Relaxed point defects in YNbTiO6 (P21/c)

Each is one defect in a periodic cell, named by the atoms that it adds and removes. Nearby atoms may have rearranged, and its site needn't be the most stable one. Unless it was free, the lattice is the bulk crystal's, which may come from another functional.

One interstitial Cl atom (ClNb16O96Ti16Y16, charge -1), loosely relaxed in r2SCAN:
145
Lattice="0.0257 0 11.1443 -10.3462 0 5.4938 0 -14.6411 0" pbc="T T T"
O -0.17 -5.988 0.311
Ti -0.981 -9.752 1.01
Nb -1.671 -4.849 1.003
Y -1.275 -0.063 1.337
O -1.829 -11.134 2.025
O -0.727 -3.527 2.021
O -2.185 -6.114 2.245
O -0.454 -8.6 2.272
O -2.784 -1.364 2.409
O -2.42 -13.329 3.109
O -0.183 -1.368 3.11
O -5.345 -1.35 3.069
O -3.021 -8.581 3.192
O -4.733 -6.081 3.192
O -4.433 -11.138 3.449
O -3.324 -3.576 3.471
Nb -6.812 -2.504 3.748
Ti -0.995 -12.267 3.755
Ti -6.107 -12.226 3.774
Nb -1.677 -2.48 3.818
Y -6.413 -7.335 4.014
Y -1.281 -7.316 4.039
Y -3.906 -14.616 4.261
Nb -3.534 -9.8 4.478
Ti -4.207 -4.948 4.452
O -5.885 -3.854 4.744
O -7.006 -10.869 4.787
O -1.869 -10.854 4.77
O -0.702 -3.819 4.788
O -0.513 -13.5 4.949
O -5.613 -13.395 5.033
O -7.924 -5.998 5.118
O -2.756 -5.97 5.148
O -7.291 -1.304 5.069
O -2.168 -1.25 5.098
O -4.991 -8.668 5.206
O -5.335 -6 5.822
O -7.567 -8.671 5.882
O -2.396 -8.605 5.861
O -0.142 -5.983 5.875
O -8.144 -13.42 6.002
O -9.924 -1.336 5.999
O -4.727 -1.282 6.03
O -3.064 -13.399 6.123
O -4.575 -10.929 6.179
O -8.495 -3.805 6.236
O -9.615 -10.828 6.278
O -3.31 -3.762 6.256
Nb -6.814 -4.871 6.539
Ti -6.14 -9.765 6.561
Ti -0.945 -9.592 6.56
Nb -1.634 -4.844 6.555
Y -6.419 -0.032 6.844
Y -1.26 -14.626 6.912
Cl -0.762 -11.872 6.976
Y -9.082 -7.355 6.988
Y -3.897 -7.32 7.014
Nb -8.687 -12.183 7.264
Ti -9.373 -2.455 7.258
Ti -4.185 -2.424 7.279
Nb -3.635 -12.109 7.383
O -5.894 -3.505 7.533
O -7.048 -11.091 7.594
O -0.71 -3.513 7.573
O -5.555 -8.636 7.813
O -7.327 -6.103 7.804
O -2.135 -6.049 7.843
O -10.179 -13.309 7.935
O -2.605 -10.502 7.942
O -0.442 -8.552 7.882
O -7.945 -1.355 7.93
O -5.043 -13.323 8.048
O -2.752 -1.333 7.979
O -5.341 -1.351 8.642
O -7.609 -13.323 8.687
O -9.924 -6.053 8.74
O -0.137 -1.43 8.726
O -2.384 -13.252 8.772
O -8.188 -8.536 8.797
O -4.756 -6.009 8.755
O -3.036 -8.265 8.917
O -8.492 -3.558 9.012
O -3.329 -3.55 9.035
O -9.618 -11.163 9.096
O -4.599 -11.203 9.147
Nb -6.828 -2.466 9.338
Ti -6.187 -12.281 9.426
Nb -1.647 -2.494 9.384
Ti -0.868 -12.379 9.512
Y -6.393 -7.371 9.607
Y -1.217 -7.258 9.676
Y -9.102 -0.016 9.763
Y -3.901 -0.004 9.822
Nb -3.362 -9.844 9.852
Ti -9.37 -4.939 10.009
Ti -4.204 -4.923 10.033
Nb -8.654 -9.824 10.08
O -5.883 -3.814 10.331
O -7.003 -10.876 10.384
O -1.73 -10.911 10.401
O -0.713 -3.855 10.364
O -7.346 -1.24 10.618
O -5.625 -13.424 10.667
O -4.93 -8.747 10.701
O -10.197 -8.625 10.727
O -7.916 -5.966 10.678
O -2.758 -5.964 10.733
O -2.16 -1.264 10.661
O -0.364 -13.455 10.797
O -2.363 -8.719 11.414
O -7.436 -8.559 11.377
O -5.325 -5.999 11.385
O -8.271 -13.352 11.584
O -2.973 -13.446 11.582
O -9.918 -1.268 11.584
O -4.747 -1.273 11.597
O -4.366 -10.848 11.802
O -8.474 -3.773 11.806
O -3.297 -3.755 11.831
O -9.19 -10.425 11.96
Ti -6.066 -9.729 12.054
Nb -6.81 -4.859 12.09
Y -6.445 -14.633 12.434
Y -9.026 -7.362 12.518
Y -3.879 -7.391 12.493
Nb -3.501 -12.178 12.823
Ti -9.369 -2.417 12.821
Ti -4.195 -2.41 12.842
Nb -8.653 -12.143 12.93
O -6.908 -11.143 13.131
O -5.867 -3.521 13.111
O -5.561 -8.613 13.354
O -7.301 -6.103 13.362
O -7.917 -1.363 13.516
O -4.952 -13.321 13.569
O -9.975 -13.569 13.794
O -7.495 -13.307 14.235
O -8.148 -8.578 14.328
O -9.855 -6.052 14.315
O -8.466 -3.569 14.594
O -9.539 -11.215 14.708
Y -9.009 -0.076 15.401
Nb -8.648 -9.783 15.637
Ti -9.336 -4.934 15.593
O -10.129 -8.661 16.317

One interstitial Cl atom (ClNb16O96Ti16Y16, charge +1), loosely relaxed in r2SCAN:
145
Lattice="0.0257 0 11.1443 -10.3462 0 5.4938 0 -14.6411 0" pbc="T T T"
O -0.191 -5.99 0.341
Nb -1.69 -4.836 1.029
Ti -0.98 -9.726 1.05
Y -1.265 -14.618 1.272
O -1.866 -11.082 2.05
O -0.735 -3.49 2.005
O -0.442 -8.607 2.316
O -2.172 -6.08 2.301
O -2.797 -1.34 2.346
O -0.243 -1.257 2.975
O -2.405 -13.293 3.116
O -5.331 -1.321 3.089
O -3.016 -8.564 3.246
O -4.748 -6.043 3.23
O -4.465 -11.145 3.528
O -3.359 -3.535 3.474
Nb -1.741 -2.397 3.732
Ti -6.167 -12.218 3.787
Ti -0.975 -12.215 3.813
Nb -6.75 -2.412 3.834
Y -6.433 -7.321 4.067
Y -1.277 -7.336 4.099
Y -3.947 -14.552 4.231
Nb -3.517 -9.801 4.521
Ti -4.209 -4.928 4.499
O -0.806 -3.95 4.675
O -7.045 -10.873 4.808
O -1.848 -10.862 4.836
O -5.904 -3.828 4.792
O -2.27 -1.17 5.021
O -0.451 -13.358 5.062
O -5.64 -13.343 5.061
O -7.345 -1.21 5.081
O -4.993 -8.657 5.23
O -7.959 -5.997 5.165
O -2.793 -6.004 5.193
O -5.361 -5.978 5.848
O -7.572 -8.659 5.882
O -2.396 -8.661 5.929
O -0.161 -5.981 5.895
O -9.926 -1.268 5.918
O -8.191 -13.388 5.986
O -3.03 -13.354 6.03
O -4.767 -1.263 6.012
O -8.51 -3.776 6.241
O -9.638 -10.806 6.26
O -4.454 -10.807 6.308
O -3.302 -3.758 6.269
Ti -6.142 -9.715 6.58
Ti -0.96 -9.709 6.626
Nb -6.843 -4.851 6.573
Nb -1.668 -4.88 6.599
Y -6.438 -14.626 6.862
Y -1.324 -14.556 6.917
Y -9.086 -7.364 6.984
Y -3.925 -7.341 7.011
Nb -8.678 -12.131 7.245
Ti -9.412 -2.373 7.2
Nb -3.523 -12.129 7.326
Ti -4.211 -2.395 7.262
O -7.012 -11.074 7.591
O -1.839 -11.083 7.637
O -5.893 -3.505 7.556
O -0.709 -3.619 7.697
O -5.606 -8.594 7.847
O -7.343 -6.097 7.834
O -10.161 -13.264 7.948
O -0.419 -8.583 7.888
O -2.174 -6.119 7.86
O -7.974 -1.347 7.928
O -4.979 -13.294 8.024
O -2.755 -1.354 7.951
O -7.541 -13.284 8.643
O -5.349 -1.343 8.627
O -2.377 -13.309 8.697
O -0.157 -1.398 8.691
O -8.177 -8.564 8.786
O -3.007 -8.566 8.819
O -9.905 -6.119 8.755
O -4.748 -6.056 8.793
O -8.475 -3.607 9.04
O -9.608 -11.136 9.057
O -4.441 -11.134 9.099
O -3.339 -3.554 9.056
Nb -6.83 -2.488 9.333
Ti -6.121 -12.214 9.378
Ti -0.955 -12.212 9.403
Nb -1.686 -2.5 9.396
Y -6.426 -7.328 9.63
Y -9.045 -14.527 9.679
Y -1.262 -7.327 9.67
Y -3.916 -14.631 9.795
Ti -9.362 -4.997 9.992
Nb -8.683 -9.79 10.066
Nb -3.506 -9.783 10.108
Ti -4.207 -4.933 10.051
O -7.003 -10.857 10.377
O -1.839 -10.869 10.418
O -5.89 -3.817 10.356
O -0.725 -3.819 10.413
O -5.593 -13.364 10.626
O -7.349 -1.228 10.579
O -2.175 -1.234 10.644
O -0.412 -13.353 10.655
O -7.922 -5.985 10.737
O -2.754 -5.967 10.748
O -10.163 -8.653 10.767
O -4.983 -8.657 10.808
Cl -10.178 -2.22 10.968
O -5.311 -6.004 11.409
O -8.137 -13.315 11.515
O -7.562 -8.657 11.472
O -2.379 -8.651 11.494
O -3.006 -13.39 11.583
O -4.77 -1.267 11.589
O -9.626 -10.812 11.844
O -3.322 -3.761 11.836
O -9.65 -0.821 11.764
O -4.444 -10.815 11.883
O -8.416 -3.827 11.98
Ti -6.128 -9.715 12.166
Nb -6.758 -4.88 12.163
Y -6.451 -14.627 12.387
Y -9.066 -7.323 12.564
Y -3.886 -7.337 12.597
Nb -8.676 -12.15 12.835
Ti -4.219 -2.418 12.821
Nb -3.507 -12.169 12.869
O -7.016 -11.072 13.179
O -5.864 -3.503 13.166
Ti -9.255 -2.61 13.175
O -5.58 -8.589 13.425
O -7.306 -6.103 13.429
O -10.153 -13.295 13.541
O -4.994 -13.295 13.571
O -7.882 -1.379 13.573
O -7.558 -13.31 14.22
O -8.162 -8.552 14.352
O -9.899 -6.054 14.371
O -9.62 -11.128 14.625
O -8.508 -3.521 14.661
Y -9.075 -14.606 15.333
Nb -8.676 -9.784 15.62
Ti -9.398 -4.979 15.684
O -10.15 -8.652 16.333

One interstitial Cl atom (ClNb16O96Ti16Y16, charge +3), loosely relaxed in r2SCAN:
145
Lattice="0.0257 0 11.1443 -10.3462 0 5.4938 0 -14.6411 0" pbc="T T T"
O -0.191 -5.976 0.332
Ti -0.984 -9.737 1.041
Nb -1.682 -4.826 1.002
Y -1.322 -14.537 1.25
O -1.845 -11.105 2.063
O -0.783 -3.421 2.052
O -0.447 -8.627 2.314
O -2.192 -6.03 2.297
O -2.665 -1.409 2.381
O -2.364 -13.327 3.11
O -5.29 -1.322 3.091
O -3.028 -8.577 3.235
O -4.781 -6.096 3.241
O -4.455 -11.142 3.521
O -3.558 -3.582 3.45
Ti -6.142 -12.232 3.818
Ti -0.964 -12.243 3.842
Nb -1.942 -2.658 3.809
Nb -6.728 -2.413 3.804
Y -6.468 -7.353 4.051
Y -1.307 -7.373 4.092
Y -3.868 -14.578 4.252
Nb -3.519 -9.802 4.53
Ti -4.281 -5.028 4.544
O -0.944 -4.088 4.645
O -7.036 -10.88 4.812
O -1.85 -10.902 4.842
O -5.954 -3.861 4.772
O -5.578 -13.363 5.076
O -0.403 -13.389 5.098
O -2.159 -1.33 5.083
O -7.362 -1.244 5.073
O -4.993 -8.664 5.225
O -2.834 -6.061 5.218
O -7.966 -5.999 5.169
O -7.568 -8.664 5.869
O -2.39 -8.688 5.922
O -5.385 -6.011 5.873
O -0.168 -6.015 5.891
O -8.166 -13.39 5.982
O -2.973 -13.404 6.026
O -4.749 -1.282 5.98
O -8.516 -3.77 6.218
O -3.305 -3.772 6.198
O -9.956 -1.225 6.158
O -9.639 -10.822 6.257
O -4.449 -10.826 6.301
Ti -6.135 -9.723 6.576
Ti -0.946 -9.731 6.624
Nb -6.842 -4.861 6.578
Nb -1.667 -4.883 6.576
Y -6.412 -14.611 6.827
Y -1.279 -14.602 6.895
Y -9.09 -7.391 6.968
Y -3.906 -7.368 7.025
Nb -8.677 -12.138 7.241
Ti -9.354 -2.487 7.242
Ti -4.169 -2.414 7.215
Nb -3.49 -12.148 7.297
O -5.884 -3.494 7.531
O -7.03 -11.06 7.584
O -1.82 -11.099 7.639
O -0.71 -3.519 7.564
O -5.609 -8.598 7.846
O -7.369 -6.08 7.847
O -0.42 -8.595 7.881
O -2.168 -6.097 7.863
O -2.724 -1.372 7.919
O -10.115 -13.36 7.986
O -4.942 -13.294 8.011
O -7.922 -1.378 7.951
O -7.468 -13.266 8.6
O -5.264 -1.335 8.602
O -2.358 -13.316 8.691
O -9.936 -6.168 8.725
O -0.129 -1.385 8.717
O -8.184 -8.578 8.773
O -2.997 -8.562 8.816
O -4.751 -6.064 8.8
O -8.538 -3.629 8.999
O -3.342 -3.56 9.021
O -9.593 -11.196 9.062
O -4.406 -11.127 9.076
O -10.315 -1.547 9.09
Nb -6.729 -2.385 9.297
Ti -6.073 -12.17 9.365
Ti -0.958 -12.215 9.399
Nb -1.705 -2.49 9.381
Y -6.439 -7.342 9.622
Y -1.261 -7.337 9.663
Y -3.898 -14.565 9.799
Y -8.903 -14.344 9.754
Ti -9.43 -5.069 9.97
Ti -4.216 -4.926 10.038
Nb -8.685 -9.805 10.054
Nb -3.499 -9.775 10.109
O -5.921 -3.813 10.306
O -6.999 -10.855 10.373
O -1.832 -10.863 10.417
O -0.698 -3.798 10.378
Cl -9.5 -2.262 10.387
O -5.577 -13.307 10.631
O -2.155 -1.207 10.616
O -7.125 -1.093 10.566
O -0.41 -13.346 10.672
O -7.952 -5.963 10.724
O -10.165 -8.678 10.755
O -4.979 -8.64 10.805
O -2.756 -5.95 10.751
O -7.566 -8.656 11.448
O -5.332 -5.952 11.431
O -2.378 -8.644 11.495
O -8.126 -13.357 11.593
O -3.015 -13.348 11.583
O -9.824 -1.24 11.609
O -4.677 -1.203 11.612
O -9.606 -10.831 11.846
O -8.516 -3.667 11.847
O -3.302 -3.728 11.806
O -4.441 -10.8 11.881
Nb -6.803 -4.837 12.101
Ti -6.136 -9.718 12.156
Y -6.392 -14.588 12.435
Y -9.068 -7.348 12.557
Y -3.903 -7.339 12.592
Ti -4.196 -2.401 12.802
Nb -8.672 -12.137 12.886
Nb -3.508 -12.127 12.889
O -5.905 -3.446 13.083
O -7.001 -11.081 13.184
Ti -9.279 -2.597 13.238
O -5.604 -8.583 13.41
O -7.338 -6.038 13.389
O -10.134 -13.325 13.558
O -4.949 -13.301 13.611
O -7.901 -1.352 13.553
O -7.539 -13.307 14.27
O -8.177 -8.566 14.344
O -9.908 -6.055 14.349
O -9.612 -11.144 14.623
O -8.471 -3.564 14.628
Y -9.069 -14.599 15.38
Nb -8.673 -9.795 15.628
Ti -9.394 -4.993 15.656
O -10.148 -8.658 16.335

One interstitial Cl atom (ClNb16O96Ti16Y16, charge +5), loosely relaxed in r2SCAN:
145
Lattice="0.0257 0 11.1443 -10.3462 0 5.4938 0 -14.6411 0" pbc="T T T"
O -0.185 -5.963 0.358
Ti -1.003 -9.729 1.033
Nb -1.665 -4.798 1.042
Y -1.337 -14.51 1.227
O -1.863 -11.093 2.072
O -0.749 -3.382 2.116
O -0.454 -8.639 2.325
O -2.181 -6.014 2.312
O -2.652 -1.396 2.368
O -2.388 -13.305 3.099
O -5.265 -1.322 3.09
O -3.034 -8.56 3.235
O -4.766 -6.088 3.217
O -4.467 -11.133 3.518
O -3.465 -3.575 3.471
Ti -6.154 -12.216 3.837
Ti -1.03 -12.165 3.807
Nb -1.879 -2.623 3.807
Nb -6.708 -2.411 3.798
Y -6.448 -7.396 4.009
Y -1.294 -7.382 4.093
Y -3.867 -14.557 4.26
Nb -3.545 -9.782 4.524
Ti -4.253 -5.022 4.504
O -7.056 -10.874 4.828
O -1.865 -10.86 4.846
O -5.913 -3.859 4.771
O -0.688 -3.82 4.782
O -7.346 -1.224 5.034
O -2.101 -1.247 5.03
O -5.575 -13.346 5.083
O -0.496 -13.31 5.111
O -7.966 -6.042 5.133
O -5.002 -8.659 5.231
O -2.775 -5.989 5.188
O -5.347 -6.044 5.828
O -7.577 -8.659 5.87
O -2.392 -8.661 5.916
O -0.164 -5.999 5.863
O -8.174 -13.38 5.96
O -3.002 -13.393 6.044
O -4.729 -1.274 6.004
O -9.667 -10.807 6.247
O -8.505 -3.802 6.185
O -3.226 -3.716 6.185
O -9.965 -1.214 6.159
O -4.464 -10.814 6.306
Nb -6.874 -4.99 6.437
Ti -6.146 -9.716 6.586
Ti -0.962 -9.723 6.626
Nb -1.631 -4.882 6.593
Y -6.411 -14.587 6.814
Y -1.3 -14.55 6.911
Y -9.112 -7.417 6.991
Y -3.899 -7.373 7.036
Nb -8.681 -12.117 7.201
Ti -9.311 -2.487 7.193
Ti -4.085 -2.4 7.201
Nb -3.512 -12.13 7.308
O -5.798 -3.604 7.474
O -7.043 -11.054 7.595
O -1.834 -11.091 7.643
O -0.709 -3.55 7.653
O -5.608 -8.588 7.85
O -7.347 -6.09 7.816
O -7.81 -1.495 7.777
O -0.427 -8.59 7.883
O -2.17 -6.081 7.867
O -2.712 -1.349 7.931
O -10.153 -13.318 7.952
O -4.948 -13.301 8.028
O -7.475 -13.281 8.553
O -2.371 -13.311 8.698
O -9.939 -6.128 8.732
O -0.128 -1.394 8.721
O -5.328 -1.339 8.667
O -8.183 -8.58 8.778
O -3.002 -8.564 8.815
O -4.735 -6.049 8.819
O -8.464 -3.643 8.974
O -3.346 -3.536 9.03
Nb -6.628 -2.702 8.951
O -9.572 -11.241 9.087
O -4.43 -11.14 9.09
O -10.033 -1.487 9.225
Ti -6.09 -12.189 9.359
Ti -0.974 -12.21 9.399
Nb -1.707 -2.482 9.413
Y -6.421 -7.35 9.627
Y -1.269 -7.347 9.667
Y -3.929 -14.566 9.806
Y -9.013 -14.063 9.761
Ti -9.387 -5.063 9.991
Nb -8.684 -9.806 10.06
Nb -3.508 -9.781 10.103
Ti -4.18 -4.938 10.069
O -5.933 -3.786 10.34
O -7.016 -10.889 10.385
O -1.843 -10.86 10.429
O -0.687 -3.775 10.425
O -7.872 -1.474 10.427
Cl -9.272 -2.164 10.462
O -5.681 -13.396 10.613
O -2.195 -1.201 10.634
O -0.423 -13.336 10.671
O -7.921 -5.968 10.722
O -10.161 -8.679 10.762
O -4.979 -8.645 10.807
O -2.726 -5.933 10.771
O -7.566 -8.667 11.444
O -5.311 -5.943 11.43
O -2.383 -8.636 11.486
O -3.068 -13.35 11.581
O -9.863 -1.368 11.607
O -4.838 -1.247 11.576
O -8.163 -13.423 11.656
O -3.282 -3.71 11.819
O -9.614 -10.839 11.851
O -4.463 -10.812 11.864
O -8.52 -3.743 11.926
Ti -6.138 -9.729 12.15
Nb -6.785 -4.85 12.141
Y -6.399 -14.548 12.513
Y -9.07 -7.358 12.557
Y -3.891 -7.341 12.585
Ti -4.199 -2.371 12.782
Nb -8.686 -12.113 12.917
Nb -3.532 -12.119 12.891
O -5.856 -3.474 13.111
O -7.007 -11.089 13.192
Ti -9.283 -2.676 13.311
O -5.59 -8.597 13.402
O -7.332 -6.069 13.4
O -7.888 -1.406 13.513
O -10.146 -13.324 13.571
O -4.966 -13.293 13.62
O -7.54 -13.312 14.286
O -8.182 -8.575 14.331
O -9.928 -6.044 14.351
O -9.611 -11.146 14.623
O -8.441 -3.596 14.673
Y -9.083 -14.592 15.376
Nb -8.684 -9.78 15.632
Ti -9.439 -4.992 15.668
O -10.153 -8.642 16.343

One interstitial Cl atom (ClNb16O96Ti16Y16, atomic moments summing to 0.8 μB), relaxed in r2SCAN:
145
Lattice="0.0257 0 11.1443 -10.3462 0 5.4938 0 -14.6411 0" pbc="T T T"
O -0.184 -5.987 0.317
Ti -0.961 -9.725 1.027
Nb -1.671 -4.854 1.019
Y -1.278 -0.042 1.317
O -1.789 -11.174 2.018
O -0.718 -3.522 2.014
O -0.437 -8.613 2.309
O -2.175 -6.09 2.288
O -2.785 -1.352 2.416
O -2.455 -13.302 3.075
O -0.181 -1.368 3.1
O -5.353 -1.345 3.066
O -3.036 -8.53 3.224
O -4.755 -6.056 3.227
O -4.478 -11.124 3.472
O -3.326 -3.579 3.471
Ti -1.015 -12.188 3.67
Ti -6.122 -12.219 3.791
Nb -6.83 -2.48 3.766
Nb -1.671 -2.497 3.81
Y -6.442 -7.309 4.053
Y -1.272 -7.331 4.087
Y -3.905 -0.005 4.243
Nb -3.579 -9.765 4.482
Ti -4.208 -4.929 4.487
O -1.963 -10.845 4.631
O -0.689 -13.843 4.702
O -7.029 -10.878 4.807
O -5.896 -3.831 4.759
O -0.714 -3.836 4.799
O -5.589 -13.381 5.038
O -7.951 -5.989 5.146
O -7.324 -1.261 5.059
O -2.21 -1.329 5.124
O -2.772 -5.991 5.181
O -5.024 -8.63 5.252
O -5.348 -5.983 5.85
O -7.586 -8.67 5.909
O -2.397 -8.676 5.915
O -0.161 -5.994 5.89
O -8.144 -13.403 5.993
O -9.927 -1.296 5.987
O -4.744 -1.285 6.019
O -3.03 -13.409 6.07
Cl -0.401 -12.261 6.073
O -8.499 -3.779 6.23
O -9.603 -10.818 6.278
O -4.483 -10.837 6.275
O -3.328 -3.787 6.271
Nb -6.833 -4.864 6.549
Ti -6.143 -9.715 6.601
Nb -1.646 -4.861 6.583
Ti -0.949 -9.66 6.676
Y -6.412 -0.014 6.841
Y -1.273 -0.072 6.919
Y -9.092 -7.339 6.997
Y -3.902 -7.328 7.023
Ti -9.382 -2.431 7.24
Nb -8.66 -12.167 7.261
Nb -3.537 -12.138 7.324
Ti -4.203 -2.426 7.27
O -5.896 -3.507 7.547
O -7.006 -11.083 7.611
O -0.724 -3.507 7.582
O -2.001 -10.902 7.686
O -7.339 -6.088 7.827
O -10.172 -13.274 7.901
O -5.587 -8.594 7.858
O -0.454 -8.504 7.898
O -2.155 -6.076 7.87
O -7.951 -1.339 7.938
O -4.993 -13.3 8.03
O -2.779 -1.344 7.983
O -5.348 -1.347 8.626
O -7.57 -13.302 8.683
O -2.353 -13.28 8.705
O -0.168 -1.378 8.693
O -8.181 -8.547 8.812
O -2.999 -8.509 8.844
O -9.924 -6.061 8.763
O -4.735 -6.041 8.793
O -8.493 -3.558 9.013
O -3.327 -3.557 9.05
O -9.604 -11.158 9.104
O -4.458 -11.14 9.103
Nb -6.814 -2.498 9.325
Ti -6.136 -12.239 9.388
Nb -1.656 -2.496 9.385
Ti -0.918 -12.3 9.485
Y -6.413 -7.323 9.636
Y -1.243 -7.286 9.687
Y -9.017 -0.072 9.725
Y -3.899 -0.003 9.789
Ti -9.377 -4.931 10.019
Nb -8.659 -9.789 10.107
Nb -3.466 -9.799 10.073
Ti -4.199 -4.923 10.06
O -5.881 -3.824 10.338
O -6.987 -10.867 10.396
O -1.813 -10.881 10.439
O -0.709 -3.837 10.374
O -5.592 -13.383 10.635
O -7.308 -1.268 10.617
O -10.195 -8.669 10.738
O -7.933 -5.965 10.705
O -2.155 -1.25 10.653
O -0.403 -13.392 10.762
O -4.939 -8.662 10.799
O -2.766 -5.981 10.758
O -7.461 -8.568 11.411
O -5.339 -5.978 11.415
O -2.367 -8.664 11.504
O -8.171 -13.395 11.582
O -2.994 -13.422 11.56
O -9.891 -1.271 11.573
O -4.723 -1.271 11.59
O -8.49 -3.771 11.809
O -3.302 -3.762 11.836
O -4.402 -10.803 11.862
O -9.23 -10.401 12.1
Ti -6.106 -9.716 12.144
Nb -6.825 -4.848 12.119
Y -6.425 -0.016 12.416
Y -9.046 -7.353 12.543
Y -3.9 -7.33 12.574
Nb -3.522 -12.2 12.831
Ti -9.365 -2.415 12.826
Ti -4.193 -2.41 12.845
Nb -8.64 -12.162 12.899
O -5.878 -3.502 13.116
O -6.911 -11.132 13.168
O -5.583 -8.597 13.423
O -7.324 -6.088 13.392
O -7.931 -1.345 13.518
O -4.974 -13.314 13.559
O -10.059 -13.404 13.754
O -7.531 -13.292 14.251
O -9.886 -6.048 14.334
O -8.163 -8.563 14.361
O -9.635 -11.136 14.649
O -8.476 -3.558 14.593
Y -9.054 -0.022 15.372
Nb -8.662 -9.798 15.639
Ti -9.356 -4.922 15.596
O -10.149 -8.664 16.334

One interstitial Cl atom (ClNb16O96Ti16Y16, charge +2, atomic moments summing to 0.9 μB), loosely relaxed in r2SCAN:
145
Lattice="0.0257 0 11.1443 -10.3462 0 5.4938 0 -14.6411 0" pbc="T T T"
O -0.217 -6.022 0.374
Ti -0.983 -9.722 1.047
Nb -1.714 -4.845 1.03
Y -1.264 -14.611 1.276
O -1.871 -11.08 2.049
O -0.755 -3.502 2.038
O -0.444 -8.608 2.319
O -2.198 -6.075 2.308
O -2.796 -1.341 2.344
O -0.205 -1.294 3.035
O -2.392 -13.301 3.095
O -5.313 -1.309 3.074
O -3.019 -8.566 3.237
O -4.764 -6.048 3.233
O -4.471 -11.153 3.52
O -3.366 -3.549 3.477
Nb -1.751 -2.458 3.69
Ti -6.166 -12.234 3.777
Ti -0.973 -12.189 3.786
Nb -6.708 -2.4 3.82
Y -6.445 -7.333 4.066
Y -1.276 -7.345 4.095
Y -3.895 -14.561 4.23
Nb -3.525 -9.806 4.508
Ti -4.232 -4.948 4.511
O -7.054 -10.891 4.799
O -1.851 -10.855 4.826
O -5.907 -3.818 4.804
O -0.724 -3.803 4.797
O -5.614 -13.365 5.037
O -0.464 -13.326 5.042
O -2.131 -1.224 5.04
O -7.344 -1.207 5.052
O -4.995 -8.655 5.224
O -7.964 -6.037 5.205
O -2.786 -5.993 5.179
O -7.577 -8.669 5.876
O -2.402 -8.659 5.918
O -5.36 -5.978 5.853
O -0.181 -5.975 5.877
O -9.928 -1.277 5.939
O -8.177 -13.385 5.952
O -3.032 -13.359 6.027
O -4.73 -1.267 5.988
O -9.65 -10.806 6.244
O -4.458 -10.806 6.293
O -8.528 -3.81 6.287
O -3.311 -3.768 6.276
Ti -6.142 -9.711 6.57
Ti -0.968 -9.707 6.617
Nb -6.844 -4.851 6.592
Nb -1.687 -4.888 6.597
Y -6.417 -14.618 6.831
Y -1.358 -14.527 6.94
Y -9.077 -7.378 7.007
Y -3.93 -7.354 7.013
Nb -8.659 -12.119 7.204
Ti -9.406 -2.376 7.226
Nb -3.528 -12.114 7.318
Ti -4.205 -2.393 7.262
O -7.01 -11.061 7.582
O -1.841 -11.084 7.63
O -5.891 -3.502 7.562
O -0.715 -3.653 7.726
O -5.612 -8.592 7.844
O -10.147 -13.256 7.914
O -0.431 -8.583 7.883
O -7.343 -6.089 7.859
O -2.181 -6.123 7.861
O -7.953 -1.339 7.902
O -4.97 -13.289 8.016
O -2.748 -1.359 7.957
O -7.512 -13.271 8.593
O -5.341 -1.33 8.611
O -2.379 -13.304 8.69
O -0.143 -1.438 8.668
O -8.183 -8.56 8.791
O -3.018 -8.572 8.817
O -9.93 -6.078 8.756
O -4.752 -6.056 8.8
O -9.595 -11.138 9.038
O -4.44 -11.132 9.086
O -8.489 -3.559 9.077
O -3.344 -3.552 9.058
Nb -6.823 -2.461 9.327
Ti -6.114 -12.202 9.369
Ti -0.954 -12.209 9.406
Nb -1.7 -2.505 9.414
Y -9.031 -14.463 9.582
Y -6.43 -7.342 9.63
Y -1.277 -7.345 9.67
Y -3.918 -14.613 9.791
Ti -9.368 -4.977 10.005
Ti -4.219 -4.927 10.048
Nb -8.687 -9.797 10.066
Nb -3.513 -9.786 10.112
O -1.845 -10.868 10.417
O -6.999 -10.846 10.369
O -5.906 -3.809 10.355
O -0.722 -3.821 10.432
O -5.597 -13.355 10.619
O -7.358 -1.196 10.564
O -2.174 -1.224 10.647
O -0.413 -13.361 10.65
O -7.922 -5.971 10.728
O -4.983 -8.652 10.816
O -10.163 -8.65 10.768
O -2.764 -5.961 10.75
Cl -9.987 -2.066 11.137
O -5.317 -5.995 11.423
O -8.128 -13.277 11.487
O -7.565 -8.652 11.471
O -2.38 -8.646 11.488
O -3 -13.389 11.572
O -4.784 -1.258 11.57
O -9.65 -0.582 11.656
O -9.629 -10.808 11.836
O -3.329 -3.75 11.831
O -4.451 -10.817 11.875
O -8.523 -3.878 11.992
Nb -6.764 -4.892 12.144
Ti -6.137 -9.718 12.166
Y -6.478 -14.616 12.375
Y -3.897 -7.354 12.604
Y -9.082 -7.329 12.563
Nb -8.682 -12.145 12.829
Ti -4.231 -2.401 12.796
Nb -3.514 -12.174 12.86
O -5.887 -3.492 13.141
O -7.022 -11.078 13.18
O -5.588 -8.597 13.429
O -7.311 -6.1 13.416
Ti -9.272 -2.814 13.376
O -10.158 -13.294 13.543
O -7.931 -1.478 13.535
O -4.988 -13.306 13.559
O -7.554 -13.342 14.194
O -8.169 -8.552 14.342
O -9.9 -6.069 14.398
O -9.627 -11.127 14.618
O -8.432 -3.638 14.755
Y -9.084 -14.614 15.323
Nb -8.68 -9.783 15.612
Ti -9.416 -5.049 15.761
O -10.153 -8.654 16.331
